Relaxed surfaces of Ge5Te6 (R-3)

Miller indices refer to the conventional cell with roughly a = 7.2 Å, c = 22.2 Å. A slab's termination, or an adsorbate's site, needn't be the most stable one. Unless it was free, the lattice is the bulk crystal's, which may come from another functional.

A (0001) slab (20 Ge and 24 Te atoms), relaxed in r2SCAN with the first 18 atoms held:
44
Lattice="7.2117 0 0 0 12.491 0 0 0 29.5122" pbc="T T F"
Ge 3.606 2.082 12.171
Ge 0 8.327 12.171
Te 1.098 2.092 12.871
Te 4.869 4.249 12.871
Te 1.245 6.15 12.871
Te 4.703 8.338 12.871
Te 1.263 10.494 12.871
Te 4.851 12.395 12.871
Ge 0 4.164 14.756
Ge 3.606 10.409 14.756
Te 5.967 2.177 16.641
Te 2.343 4.079 16.641
Te 6.114 6.235 16.641
Te 2.361 8.423 16.641
Te 5.949 10.324 16.641
Te 2.508 12.481 16.641
Ge 0 0 17.341
Ge 3.606 6.246 17.341
Ge 7.154 -0.001 7.533
Te 2.404 4.293 8.931
Te 5.996 6.217 8.985
Te 2.549 8.301 8.98
Te 5.972 10.495 9.05
Te 2.283 12.379 9.002
Te 6.073 2.036 9.07
Ge 3.494 2.106 9.717
Ge 0.097 8.312 9.734
Ge 3.659 6.228 10.61
Ge 7.144 0.026 11.025
Ge 0.065 4.305 10.979
Ge 3.535 10.287 11.095
Ge 0.07 4.286 18.417
Ge 3.673 2.056 18.487
Ge 3.541 10.268 18.533
Ge 7.158 8.345 18.903
Ge 3.509 6.261 19.778
Ge 0.112 12.467 19.795
Te 4.745 0.046 20.442
Te 1.323 2.194 20.511
Te 4.846 4.078 20.462
Te 1.056 6.272 20.532
Te 4.821 8.356 20.527
Te 1.202 10.28 20.581
Ge 3.663 2.083 21.98

A (0001) slab (10 Ge and 12 Te atoms), relaxed in r2SCAN with the first 10 atoms held:
22
Lattice="7.2117 0 0 -3.6058 6.2455 0 0 0 27.6274" pbc="T T F"
Te 4.703 0.01 10.986
Te 1.263 2.167 10.986
Te 4.851 4.068 10.986
Ge 3.606 2.082 12.871
Te 2.361 0.096 14.756
Te 5.949 1.997 14.756
Te 2.508 4.153 14.756
Ge 0 4.164 15.456
Ge 3.606 2.082 16.525
Ge 0 0 16.843
Te -1.23 2.143 7.159
Te 2.365 4.108 7.159
Te -1.135 6.239 7.159
Ge 0 0 7.998
Ge 0 4.164 8.746
Ge 3.606 2.082 8.977
Ge 0 0 10.437
Ge 0 4.164 17.98
Te 4.907 0.162 18.722
Te 1.292 1.915 18.722
Te 4.618 4.169 18.722
Ge 0 0 20.233
